Relaxed structures from a DFT study of cyclo[CH(Si)CHCHCHCH] adsorbed on Si-terminated CoSi2(111)

They can include metastable forms and reference structures, such as a clean host or a free molecule. Learned potentials proposed many of the starting structures, and made any amorphous part.

A slab (C5Co36H5Si73), relaxed in rev-vdW-DF2 with the first 54 atoms held:
119
Lattice="11.3475 0 0 -5.6737 9.8272 0 0 0 27.5" pbc="T T F"
Si 0 2.184 6
Si 3.783 2.184 6
Si 7.565 2.184 6
Si -1.891 5.46 6
Si 1.891 5.46 6
Si 5.674 5.46 6
Si -3.782 8.735 6
Si 0 8.735 6
Si 3.783 8.735 6
Co 1.891 1.092 6.772
Co 5.674 1.092 6.772
Co 9.456 1.092 6.772
Co 0 4.368 6.772
Co 3.783 4.368 6.772
Co 7.565 4.368 6.772
Co -1.891 7.643 6.772
Co 1.891 7.643 6.772
Co 5.674 7.643 6.772
Si 0 0 7.544
Si 3.783 0 7.544
Si 7.565 0 7.544
Si -1.891 3.276 7.544
Si 1.891 3.276 7.544
Si 5.674 3.276 7.544
Si -3.783 6.552 7.544
Si 0 6.552 7.544
Si 3.783 6.552 7.544
Si 1.891 1.092 9.088
Si 5.674 1.092 9.088
Si 9.456 1.092 9.088
Si 0 4.368 9.088
Si 3.783 4.368 9.088
Si 7.565 4.368 9.088
Si -1.891 7.643 9.088
Si 1.891 7.643 9.088
Si 5.674 7.643 9.088
Co 0 0 9.861
Co 3.783 0 9.861
Co 7.565 0 9.861
Co -1.891 3.276 9.861
Co 1.891 3.276 9.861
Co 5.674 3.276 9.861
Co -3.783 6.552 9.861
Co 0 6.552 9.861
Co 3.783 6.552 9.861
Si 0 2.184 10.633
Si 3.783 2.184 10.633
Si 7.565 2.184 10.633
Si -1.891 5.46 10.633
Si 1.891 5.46 10.633
Si 5.674 5.46 10.633
Si -3.782 8.735 10.633
Si 0 8.735 10.633
Si 3.783 8.735 10.633
Si -1.869 3.266 12.187
Si 1.9 3.268 12.197
Si 5.705 3.271 12.199
Si -3.758 6.538 12.188
Si 0.019 6.537 12.186
Si 3.803 6.535 12.179
Si -5.643 9.822 12.176
Si -1.873 9.801 12.198
Si 1.906 9.82 12.178
Co 3.802 2.171 12.922
Co -1.87 5.448 12.939
Co 3.806 8.73 12.879
Co 0.008 2.167 12.962
Co 7.597 2.167 12.955
Co 1.911 5.46 12.954
Co 5.692 5.464 12.955
Co -3.776 8.718 12.959
Co 0.03 8.717 12.952
Si 1.907 1.083 13.725
Si 5.689 1.082 13.717
Si 9.471 1.089 13.747
Si 0.012 4.361 13.721
Si 3.797 4.357 13.717
Si 7.583 4.361 13.717
Si -1.876 7.63 13.718
Si 1.907 7.634 13.733
Si 5.69 7.633 13.746
Si 3.799 8.736 15.05
Si 3.791 2.175 15.223
Si -0.015 2.169 15.274
Si 7.598 2.169 15.267
Si -1.878 5.453 15.261
Si 1.898 5.475 15.265
Si 5.686 5.478 15.267
Si -3.794 8.712 15.271
Si 0.029 8.712 15.263
Co 1.928 1.101 16.036
Co 5.653 1.102 16.027
Co 3.793 4.326 16.025
Co 0.012 4.362 16.029
Co 7.57 4.361 16.022
Co -1.882 7.641 16.025
Co 2.01 7.7 16.111
Co 5.575 7.695 16.147
Co 9.461 0.968 16.151
Si 7.436 0.059 16.741
Si 1.897 3.275 16.692
Si 5.681 3.273 16.689
Si 9.46 3.264 16.712
Si 0.023 6.558 16.706
Si 7.561 6.552 16.709
Si -1.884 9.819 16.692
Si 0.135 0.07 16.761
Si 3.772 6.391 16.752
Si 3.79 8.727 17.544
C 3.628 8.58 19.492
H 4.426 6.449 19.67
C 3.568 7.116 19.728
H 7.626 0.275 19.769
C 2.256 9.057 19.79
H 4.477 9.141 19.909
C 2.273 6.776 20.021
C 1.465 7.973 20.058
H 1.902 5.765 20.182
H 0.393 7.999 20.252

A slab (C5Co36H5Si73), relaxed in rev-vdW-DF2 with the first 54 atoms held:
119
Lattice="11.3475 0 0 -5.6737 9.8272 0 0 0 27.5" pbc="T T F"
Si 0 2.184 6
Si 3.783 2.184 6
Si 7.565 2.184 6
Si -1.891 5.46 6
Si 1.891 5.46 6
Si 5.674 5.46 6
Si -3.782 8.735 6
Si 0 8.735 6
Si 3.783 8.735 6
Co 1.891 1.092 6.772
Co 5.674 1.092 6.772
Co 9.456 1.092 6.772
Co 0 4.368 6.772
Co 3.783 4.368 6.772
Co 7.565 4.368 6.772
Co -1.891 7.643 6.772
Co 1.891 7.643 6.772
Co 5.674 7.643 6.772
Si 0 0 7.544
Si 3.783 0 7.544
Si 7.565 0 7.544
Si -1.891 3.276 7.544
Si 1.891 3.276 7.544
Si 5.674 3.276 7.544
Si -3.783 6.552 7.544
Si 0 6.552 7.544
Si 3.783 6.552 7.544
Si 1.891 1.092 9.088
Si 5.674 1.092 9.088
Si 9.456 1.092 9.088
Si 0 4.368 9.088
Si 3.783 4.368 9.088
Si 7.565 4.368 9.088
Si -1.891 7.643 9.088
Si 1.891 7.643 9.088
Si 5.674 7.643 9.088
Co 0 0 9.861
Co 3.783 0 9.861
Co 7.565 0 9.861
Co -1.891 3.276 9.861
Co 1.891 3.276 9.861
Co 5.674 3.276 9.861
Co -3.783 6.552 9.861
Co 0 6.552 9.861
Co 3.783 6.552 9.861
Si 0 2.184 10.633
Si 3.783 2.184 10.633
Si 7.565 2.184 10.633
Si -1.891 5.46 10.633
Si 1.891 5.46 10.633
Si 5.674 5.46 10.633
Si -3.782 8.735 10.633
Si 0 8.735 10.633
Si 3.783 8.735 10.633
Si 5.694 3.248 12.198
Si -1.883 3.27 12.176
Si 1.916 3.268 12.178
Si -3.749 6.544 12.199
Si 0.02 6.54 12.187
Si 3.793 6.544 12.198
Si -5.655 9.811 12.179
Si -1.868 9.812 12.187
Si 1.909 9.813 12.187
Co 0.013 2.178 12.879
Co 5.695 5.444 12.922
Co 0.019 8.722 12.938
Co 3.788 2.165 12.954
Co 7.594 2.164 12.957
Co -1.86 5.442 12.96
Co 1.898 5.441 12.958
Co -3.765 8.737 12.953
Co 3.802 8.737 12.956
Si 1.903 1.083 13.736
Si 5.688 1.078 13.718
Si 9.467 1.08 13.743
Si 0.015 4.364 13.749
Si 3.799 4.358 13.719
Si 7.581 4.356 13.723
Si -1.874 7.636 13.718
Si 1.903 7.636 13.718
Si 5.689 7.631 13.715
Si 0 2.183 15.051
Si 5.688 5.448 15.223
Si 3.773 2.159 15.265
Si 7.595 2.158 15.268
Si -1.856 5.441 15.273
Si 1.879 5.444 15.27
Si 0.01 8.727 15.261
Si -3.771 8.751 15.265
Si 3.789 8.751 15.268
Co 5.68 1.087 16.025
Co 3.823 4.377 16.029
Co 7.549 4.373 16.036
Co -1.888 7.636 16.025
Co 1.902 7.635 16.023
Co 5.682 7.599 16.022
Co 1.787 1.147 16.118
Co 9.57 1.14 16.139
Co 0.01 4.242 16.155
Si 3.769 0.004 16.705
Si 7.58 -0.001 16.709
Si 2.034 3.339 16.737
Si 5.679 3.266 16.692
Si -3.777 6.548 16.691
Si 0.006 6.54 16.712
Si 3.786 6.548 16.689
Si 9.334 3.336 16.762
Si 5.691 9.663 16.758
Si 0.014 2.173 17.543
C 0.123 1.969 19.49
H 4.795 9.748 19.591
C 0.039 0.499 19.681
C 1.526 2.303 19.834
H 1.932 3.314 19.838
H -0.68 2.594 19.906
C 1.289 0.03 19.993
C 2.205 1.142 20.086
H -4.115 8.81 20.132
H 3.269 1.06 20.304

A slab (C5Co36H5Si73), relaxed in rev-vdW-DF2 with the first 54 atoms held:
119
Lattice="11.3475 0 0 -5.6737 9.8272 0 0 0 27.5" pbc="T T F"
Si 0 2.184 6
Si 3.783 2.184 6
Si 7.565 2.184 6
Si -1.891 5.46 6
Si 1.891 5.46 6
Si 5.674 5.46 6
Si -3.782 8.735 6
Si 0 8.735 6
Si 3.783 8.735 6
Co 1.891 1.092 6.772
Co 5.674 1.092 6.772
Co 9.456 1.092 6.772
Co 0 4.368 6.772
Co 3.783 4.368 6.772
Co 7.565 4.368 6.772
Co -1.891 7.643 6.772
Co 1.891 7.643 6.772
Co 5.674 7.643 6.772
Si 0 0 7.544
Si 3.783 0 7.544
Si 7.565 0 7.544
Si -1.891 3.276 7.544
Si 1.891 3.276 7.544
Si 5.674 3.276 7.544
Si -3.783 6.552 7.544
Si 0 6.552 7.544
Si 3.783 6.552 7.544
Si 1.891 1.092 9.088
Si 5.674 1.092 9.088
Si 9.456 1.092 9.088
Si 0 4.368 9.088
Si 3.783 4.368 9.088
Si 7.565 4.368 9.088
Si -1.891 7.643 9.088
Si 1.891 7.643 9.088
Si 5.674 7.643 9.088
Co 0 0 9.861
Co 3.783 0 9.861
Co 7.565 0 9.861
Co -1.891 3.276 9.861
Co 1.891 3.276 9.861
Co 5.674 3.276 9.861
Co -3.783 6.552 9.861
Co 0 6.552 9.861
Co 3.783 6.552 9.861
Si 0 2.184 10.633
Si 3.783 2.184 10.633
Si 7.565 2.184 10.633
Si -1.891 5.46 10.633
Si 1.891 5.46 10.633
Si 5.674 5.46 10.633
Si -3.782 8.735 10.633
Si 0 8.735 10.633
Si 3.783 8.735 10.633
Si -1.87 3.266 12.186
Si 1.902 3.271 12.197
Si 5.705 3.273 12.198
Si -3.759 6.536 12.188
Si 0.019 6.537 12.187
Si 3.802 6.528 12.176
Si -5.649 9.817 12.178
Si -1.872 9.802 12.199
Si 1.905 9.817 12.179
Co 3.803 2.174 12.922
Co -1.871 5.447 12.939
Co 3.801 8.718 12.879
Co 0.009 2.167 12.954
Co 7.596 2.167 12.951
Co 1.91 5.461 12.961
Co 5.692 5.463 12.96
Co -3.777 8.717 12.956
Co 0.031 8.716 12.954
Si 1.907 1.085 13.718
Si 5.689 1.084 13.716
Si 9.471 1.083 13.733
Si 0.011 4.361 13.721
Si 3.797 4.358 13.725
Si 7.583 4.36 13.718
Si -1.876 7.631 13.716
Si 1.902 7.632 13.746
Si 5.691 7.633 13.748
Si 3.791 8.721 15.05
Si 3.794 2.181 15.223
Si -0.012 2.171 15.265
Si 7.598 2.17 15.263
Si -1.879 5.451 15.261
Si 1.896 5.48 15.272
Si 5.687 5.481 15.273
Si -3.792 8.714 15.267
Si 0.03 8.714 15.266
Co 1.931 1.104 16.026
Co 5.654 1.104 16.026
Co 3.792 4.332 16.036
Co 0.011 4.36 16.029
Co 7.571 4.36 16.024
Co -1.883 7.642 16.021
Co 9.464 0.961 16.111
Co 2 7.702 16.146
Co 5.579 7.702 16.152
Si 0.132 0.086 16.743
Si 7.448 0.084 16.749
Si 1.894 3.272 16.693
Si 5.683 3.273 16.692
Si 9.461 3.252 16.706
Si -3.784 6.554 16.71
Si 0.013 6.555 16.711
Si -1.885 9.821 16.689
Si 3.785 6.399 16.761
Si 3.794 8.732 17.545
C 3.761 8.941 19.493
H 1.531 9.383 19.693
C 2.551 9.762 19.745
C 10.565 0.03 19.783
H -5.407 9.566 19.754
H 3.796 7.924 19.908
C 8.617 1.214 20.036
C 10.06 1.273 20.059
H 7.953 2.061 20.205
H -0.701 2.172 20.249

A slab (C5Co36H5Si73), relaxed in rev-vdW-DF2 with the first 54 atoms held:
119
Lattice="11.3475 0 0 -5.6737 9.8272 0 0 0 27.5" pbc="T T F"
Si 0 2.184 6
Si 3.783 2.184 6
Si 7.565 2.184 6
Si -1.891 5.46 6
Si 1.891 5.46 6
Si 5.674 5.46 6
Si -3.782 8.735 6
Si 0 8.735 6
Si 3.783 8.735 6
Co 1.891 1.092 6.772
Co 5.674 1.092 6.772
Co 9.456 1.092 6.772
Co 0 4.368 6.772
Co 3.783 4.368 6.772
Co 7.565 4.368 6.772
Co -1.891 7.643 6.772
Co 1.891 7.643 6.772
Co 5.674 7.643 6.772
Si 0 0 7.544
Si 3.783 0 7.544
Si 7.565 0 7.544
Si -1.891 3.276 7.544
Si 1.891 3.276 7.544
Si 5.674 3.276 7.544
Si -3.783 6.552 7.544
Si 0 6.552 7.544
Si 3.783 6.552 7.544
Si 1.891 1.092 9.088
Si 5.674 1.092 9.088
Si 9.456 1.092 9.088
Si 0 4.368 9.088
Si 3.783 4.368 9.088
Si 7.565 4.368 9.088
Si -1.891 7.643 9.088
Si 1.891 7.643 9.088
Si 5.674 7.643 9.088
Co 0 0 9.861
Co 3.783 0 9.861
Co 7.565 0 9.861
Co -1.891 3.276 9.861
Co 1.891 3.276 9.861
Co 5.674 3.276 9.861
Co -3.783 6.552 9.861
Co 0 6.552 9.861
Co 3.783 6.552 9.861
Si 0 2.184 10.633
Si 3.783 2.184 10.633
Si 7.565 2.184 10.633
Si -1.891 5.46 10.633
Si 1.891 5.46 10.633
Si 5.674 5.46 10.633
Si -3.782 8.735 10.633
Si 0 8.735 10.633
Si 3.783 8.735 10.633
Si -1.864 3.265 12.18
Si 1.921 3.26 12.194
Si 5.701 3.264 12.18
Si -3.755 6.532 12.189
Si 0.035 6.533 12.194
Si 3.805 6.534 12.192
Si -5.645 9.818 12.19
Si -1.859 9.812 12.19
Si 1.923 9.825 12.191
Co 0.025 2.175 12.948
Co 3.809 2.168 12.947
Co -1.854 5.446 12.942
Co 5.686 5.445 12.936
Co -3.756 8.725 12.941
Co 0.033 8.724 12.93
Co 3.81 8.725 12.93
Co 7.589 2.18 12.954
Co 1.917 5.439 12.951
Si 1.913 1.081 13.71
Si 5.702 1.085 13.707
Si 9.473 1.085 13.701
Si 3.807 4.349 13.732
Si 0.018 4.353 13.734
Si 7.585 4.37 13.704
Si -1.866 7.632 13.693
Si 1.916 7.632 13.709
Si 5.694 7.628 13.7
Si 0.035 8.733 15.239
Si 3.806 8.731 15.239
Si 0.036 2.172 15.257
Si 3.796 2.17 15.255
Si 7.585 2.251 15.268
Si -1.866 5.448 15.261
Si 1.914 5.428 15.267
Si 5.675 5.453 15.252
Si -3.758 8.733 15.255
Co 1.913 1.085 16.023
Co 5.709 1.098 16.004
Co 9.465 1.099 15.991
Co 7.566 4.487 16.041
Co -1.854 7.644 15.984
Co 1.919 7.625 16.015
Co 5.688 7.637 15.997
Co 0.002 4.349 16.056
Co 3.821 4.342 16.054
Si 1.912 9.807 16.641
Si 1.906 3.276 16.707
Si 3.795 6.544 16.683
Si -3.75 6.625 16.739
Si 0.02 6.555 16.671
Si -1.859 9.82 16.66
Si 5.675 9.823 16.666
Si -1.85 3.238 16.797
Si 5.664 3.232 16.821
Si 7.6 3.73 18.166
H -3.555 8.136 18.948
C -3.833 7.104 19.166
H -1.857 6.097 19.271
C -2.937 6.061 19.4
H 5.282 7.255 19.431
C 6.181 6.648 19.512
C 7.651 4.881 19.801
C 6.247 5.341 19.904
H 5.413 4.707 20.197
H 8.069 4.218 20.569

A slab (C5Co36H5Si73), relaxed in rev-vdW-DF2 with the first 54 atoms held:
119
Lattice="11.3475 0 0 -5.6737 9.8272 0 0 0 27.5" pbc="T T F"
Si 0 2.184 6
Si 3.783 2.184 6
Si 7.565 2.184 6
Si -1.891 5.46 6
Si 1.891 5.46 6
Si 5.674 5.46 6
Si -3.782 8.735 6
Si 0 8.735 6
Si 3.783 8.735 6
Co 1.891 1.092 6.772
Co 5.674 1.092 6.772
Co 9.456 1.092 6.772
Co 0 4.368 6.772
Co 3.783 4.368 6.772
Co 7.565 4.368 6.772
Co -1.891 7.643 6.772
Co 1.891 7.643 6.772
Co 5.674 7.643 6.772
Si 0 0 7.544
Si 3.783 0 7.544
Si 7.565 0 7.544
Si -1.891 3.276 7.544
Si 1.891 3.276 7.544
Si 5.674 3.276 7.544
Si -3.783 6.552 7.544
Si 0 6.552 7.544
Si 3.783 6.552 7.544
Si 1.891 1.092 9.088
Si 5.674 1.092 9.088
Si 9.456 1.092 9.088
Si 0 4.368 9.088
Si 3.783 4.368 9.088
Si 7.565 4.368 9.088
Si -1.891 7.643 9.088
Si 1.891 7.643 9.088
Si 5.674 7.643 9.088
Co 0 0 9.861
Co 3.783 0 9.861
Co 7.565 0 9.861
Co -1.891 3.276 9.861
Co 1.891 3.276 9.861
Co 5.674 3.276 9.861
Co -3.783 6.552 9.861
Co 0 6.552 9.861
Co 3.783 6.552 9.861
Si 0 2.184 10.633
Si 3.783 2.184 10.633
Si 7.565 2.184 10.633
Si -1.891 5.46 10.633
Si 1.891 5.46 10.633
Si 5.674 5.46 10.633
Si -3.782 8.735 10.633
Si 0 8.735 10.633
Si 3.783 8.735 10.633
Si -1.862 3.249 12.184
Si 1.916 3.258 12.19
Si 5.702 3.273 12.193
Si -3.761 6.54 12.179
Si 0.023 6.533 12.174
Si 3.81 6.531 12.193
Si -5.654 9.811 12.192
Si -1.885 9.805 12.18
Si 1.929 9.791 12.192
Co 0.024 2.175 12.941
Co 3.807 2.174 12.945
Co 7.593 2.153 12.921
Co -1.862 5.427 12.923
Co 1.91 5.442 12.941
Co 0.026 8.721 12.93
Co 5.697 5.465 12.985
Co -3.791 8.722 12.969
Co 3.818 8.701 12.961
Si -1.88 7.624 13.649
Si 1.911 1.081 13.716
Si 5.69 1.071 13.681
Si 9.482 1.072 13.706
Si 7.59 4.347 13.664
Si 0.019 4.36 13.719
Si 3.799 4.359 13.712
Si 1.902 7.631 13.705
Si 5.692 7.634 13.804
Si 7.583 2.134 15.219
Si 0.027 2.203 15.246
Si -1.86 5.436 15.23
Si 1.892 5.435 15.238
Si -0.043 8.692 15.247
Si 3.792 2.188 15.251
Si 5.702 5.477 15.314
Si -3.801 8.72 15.3
Si 3.818 8.702 15.279
Co 7.583 4.302 15.934
Co -1.964 7.592 15.936
Co 1.922 1.084 16.023
Co 5.679 1.062 15.974
Co 9.479 1.073 16.018
Co 0.01 4.388 16.049
Co 3.795 4.368 16.025
Co 1.874 7.637 16.003
Co 5.691 7.637 16.271
Si 5.69 3.237 16.618
Si 3.708 6.534 16.637
Si 1.896 9.824 16.637
Si 0.016 0.065 16.663
Si -1.881 3.256 16.663
Si 1.888 3.269 16.695
Si 7.628 6.427 16.734
Si 3.814 0.022 16.787
Si 0.018 6.56 16.822
Si -1.5 7.921 18.147
C 6.098 7.266 18.463
C 7.4 6.471 18.638
H 5.192 6.715 18.737
H 7.284 5.474 19.078
C 6.331 8.524 19.179
H 5.557 9.282 19.321
C -2.955 7.386 19.369
C -3.757 8.611 19.674
H -3.358 9.467 20.22
H -2.495 6.924 20.257
